Relaxed crystal structures

BiWO4 (C2/m), relaxed in r2SCAN+U:
{"group": "C2/m", "cell": {"a": 22.239, "b": 3.838, "c": 3.791, "beta": 93.36}, "sites": [["Bi", "4i", 0.1919, 0, 0.1928], ["W", "4i", 0.4381, 0, 0.2303], ["O", "4i", 0.0625, 0, 0.771], ["O", "4i", 0.2497, 0, 0.7498], ["O", "4i", 0.3546, 0, 0.1786], ["O", "4i", 0.4613, 0, 0.7376]]}

BiWO4 (P21/c), relaxed in r2SCAN+U:
{"group": "P2_1/n", "cell": {"a": 5.653, "b": 11.866, "c": 4.9, "beta": 91.46}, "sites": [["W", "4e", 0.1396, 0.2428, 0.7371], ["Bi", "4e", 0.7463, 0.0122, 0.775], ["O", "4e", 0.0835, 0.0965, 0.9185], ["O", "4e", 0.0906, 0.4004, 0.5995], ["O", "4e", 0.8554, 0.1933, 0.5266], ["O", "4e", 0.8701, 0.3018, 0.0181]]}

W2O5 (Pmma), relaxed in r2SCAN+U:
{"group": "Pmma", "cell": {"a": 3.913, "b": 3.797, "c": 12.658}, "sites": [["W", "2e", 0.25, 0, 0.099], ["W", "2e", 0.25, 0, 0.3966], ["O", "2e", 0.25, 0, 0.2542], ["O", "2e", 0.25, 0, 0.5657], ["O", "2e", 0.25, 0, 0.9334], ["O", "2f", 0.25, 0.5, 0.0997], ["O", "2f", 0.25, 0.5, 0.4027]]}

W2O3 (R-3c), relaxed in r2SCAN+U:
{"group": "R-3c", "cell": {"a": 4.963, "c": 16.4}, "sites": [["W", "12c", 0, 0, 0.3395], ["O", "18e", 0.3212, 0, 0.25]]}

Bi3WO7 (P1), relaxed in r2SCAN+U:
{"group": "P1", "cell": {"a": 6.699, "b": 6.726, "c": 7.641, "alpha": 90.23, "beta": 90.26, "gamma": 108.03}, "sites": [["Bi", "1a", 0, 0, 0], ["Bi", "1a", 0.0179, 0.0608, 0.4859], ["Bi", "1a", 0.4449, 0.9838, 0.2541], ["Bi", "1a", 0.4895, 0.5252, 0.5187], ["Bi", "1a", 0.5227, 0.5217, 0.0055], ["Bi", "1a", 0.5639, 0.0634, 0.7551], ["W", "1a", 0.0073, 0.5107, 0.2497], ["W", "1a", 0.0176, 0.5273, 0.7506], ["O", "1a", 0.0666, 0.4405, 0.5011], ["O", "1a", 0.0928, 0.8046, 0.7054], ["O", "1a", 0.0989, 0.8414, 0.2815], ["O", "1a", 0.3031, 0.504, 0.7908], ["O", "1a", 0.3142, 0.5924, 0.2131], ["O", "1a", 0.3505, 0.1606, 0.0453], ["O", "1a", 0.3678, 0.1739, 0.4702], ["O", "1a", 0.6258, 0.8743, 0.9735], ["O", "1a", 0.6366, 0.8943, 0.541], ["O", "1a", 0.7034, 0.4585, 0.716], ["O", "1a", 0.7412, 0.509, 0.3058], ["O", "1a", 0.9149, 0.2015, 0.7912], ["O", "1a", 0.9566, 0.2047, 0.2163], ["O", "1a", 0.9639, 0.5619, 0.0002]]}

W2O5 (C2/c), relaxed in r2SCAN+U:
{"group": "C2/c", "cell": {"a": 12.857, "b": 4.919, "c": 5.37, "beta": 104.45}, "sites": [["W", "8f", 0.14, 0.2434, 0.2699], ["O", "4e", 0, 0.1029, 0.25], ["O", "8f", 0.1106, 0.4435, 0.9817], ["O", "8f", 0.299, 0.4169, 0.3795]]}

BiWO4 (P21), relaxed in r2SCAN+U:
{"group": "P2_1", "cell": {"a": 7.883, "b": 5.593, "c": 7.75, "beta": 104.22}, "sites": [["W", "2a", 0.1661, 0.9946, 0.7917], ["W", "2a", 0.1711, 0.9927, 0.2929], ["Bi", "2a", 0.3858, 0.491, 0.0965], ["Bi", "2a", 0.384, 0.4952, 0.5959], ["O", "2a", 0.0055, 0.2483, 0.7517], ["O", "2a", -0.0135, 0.2446, 0.2462], ["O", "2a", 0.3741, 0.2237, 0.842], ["O", "2a", 0.3773, 0.2305, 0.3458], ["O", "2a", 0.3777, 0.7589, 0.8458], ["O", "2a", 0.3762, 0.76, 0.3428], ["O", "2a", 0.1832, 0.0045, 0.0496], ["O", "2a", 0.1823, 0.0009, 0.5419]]}

W2O5 (Cmcm), relaxed in r2SCAN+U:
{"group": "Cmcm", "cell": {"a": 3.846, "b": 10.393, "c": 11.764}, "sites": [["W", "8f", 0, 0.1918, 0.0994], ["O", "8f", 0, 0.0304, 0.1136], ["O", "8f", 0, 0.2591, 0.9339], ["O", "4c", 0, 0.2596, 0.25]]}
